Relaxed surfaces of Ca3AlO (Pm-3m)

Miller indices refer to the conventional cell with roughly a = 4.8 Å. A slab's termination, or an adsorbate's site, needn't be the most stable one. Unless it was free, the lattice is the bulk crystal's, which may come from another functional.

A (100) slab (3 Al, 9 Ca and 3 O atoms, net moment 0.9 μB), relaxed in r2SCAN with the first 5 atoms held:
15
Lattice="4.8215 0 0 0 4.8215 0 0 0 27.0738" pbc="T T F"
Al 0 0 12.332
Ca 2.411 2.411 12.332
Ca 2.411 0 14.742
Ca 0 2.411 14.742
O 2.411 2.411 14.742
Ca 2.411 2.411 7.503
Al 0 0 7.787
O 2.411 2.411 9.909
Ca 2.411 0 9.965
Ca 0 2.411 9.965
Ca 2.411 2.411 17.124
Al 0 0 17.194
O 2.411 2.411 19.442
Ca 2.411 0 19.493
Ca 0 2.411 19.493

A (110) slab (4 Al, 12 Ca and 4 O atoms, net moment 2.4 μB), relaxed in r2SCAN:
20
Lattice="4.8215 0 0 0 6.8187 0 0 0 28.6573" pbc="T T F"
Ca 2.411 1.888 7.839
Ca 0 6.675 9.196
O 2.411 0.135 9.27
Al 0 3.193 9.351
Ca 2.411 5.009 10.706
Ca 2.411 1.592 11.09
Al 0 0.028 12.615
Ca 0 3.463 12.632
O 2.411 3.454 12.636
Ca 2.411 5.245 14.205
Ca 2.411 1.836 14.452
O 2.411 0.044 16.022
Ca 0 0.053 16.025
Al 0 3.437 16.043
Ca 2.411 5.001 17.568
Ca 2.411 1.6 17.951
Al 0 6.602 19.306
O 2.411 3.544 19.388
Ca 0 3.265 19.462
Ca 2.411 5.298 20.818

A (211) slab (6 Al, 18 Ca and 6 O atoms, net moment 2 μB), relaxed in r2SCAN:
30
Lattice="6.8187 0 0 0 8.3511 0 0 0 26.8303" pbc="T T F"
Ca 5.762 8.156 7.452
Ca 3.254 2.468 8.57
Al 6.683 2.644 8.552
O 6.715 6.818 8.768
Ca 1.679 5.594 9.187
Ca 5.174 5.395 9.516
O 3.323 4.05 10.329
Al 3.492 8.206 10.389
Ca 0.109 8.279 10.483
Ca 1.558 2.867 11.429
Ca 5.004 2.676 11.486
Ca 3.314 5.566 12.359
O 6.792 1.384 12.478
Al 6.751 5.534 12.472
Ca 1.758 0.083 13.404
Ca 5.168 8.268 13.427
Al 3.342 2.817 14.358
O 3.383 6.967 14.352
Ca 6.724 2.785 14.471
Ca 1.595 5.675 15.344
Ca 4.967 5.484 15.402
Ca 3.518 0.072 16.347
Al 0.083 0.145 16.441
O 6.732 4.301 16.501
Ca 1.765 2.956 17.315
Ca 5.088 2.757 17.643
O 3.306 1.533 18.062
Al 3.274 5.707 18.278
Ca 6.664 5.883 18.26
Ca 2.352 0.195 19.378

A (210) slab (10 Al, 30 Ca and 10 O atoms, net moment 0.1 μB), relaxed in r2SCAN:
50
Lattice="9.6431 0 0 0 10.7813 0 0 0 25.8013" pbc="T T F"
Ca 2.409 1.014 7.683
Al 9.614 6.441 7.879
Ca 9.278 9.699 8.32
Ca 7.31 4.112 8.637
O 2.631 9.87 8.633
Ca 4.997 9.908 8.637
Ca 2.377 4.399 8.696
O 7.179 9.578 8.865
Ca 2.402 7.763 9.515
Al 0.097 2.159 9.632
Al 4.734 2.28 9.623
Ca 7.199 7.532 9.745
Ca 2.363 0.02 10.747
Ca 7.311 0.135 10.656
O 7.199 5.314 10.764
O 2.44 5.376 10.768
Ca 9.64 5.407 10.812
Ca 4.821 5.341 10.905
Al 0.005 8.638 11.745
Al 4.812 8.597 11.76
Ca 7.259 3.244 11.883
Ca 2.386 3.252 11.933
Ca 4.828 1.077 12.824
Ca 2.409 6.528 12.834
O 2.416 1.067 12.918
O 7.237 1.089 12.884
Ca 0.007 1.079 12.978
Ca 7.231 6.409 12.967
Ca 2.437 9.693 13.919
Ca 7.207 9.686 13.869
Al 9.633 4.34 14.041
Al 4.827 4.3 14.056
Ca -0.001 7.596 14.896
Ca 4.818 7.53 14.989
O 2.377 7.624 15.037
O 7.261 7.561 15.033
Ca 2.49 2.021 15.146
Ca 7.185 2.136 15.054
Ca 2.378 5.405 16.057
Al 9.555 10.658 16.178
Al 4.918 10.779 16.169
Ca 7.224 5.174 16.287
O 2.357 3.36 16.937
Ca 7.199 8.539 17.105
Ca 0.176 3.03 17.165
O 7.452 3.068 17.169
Ca 2.488 8.825 17.165
Ca 4.456 3.238 17.481
Al 4.793 6.497 17.922
Ca 7.231 1.142 18.118
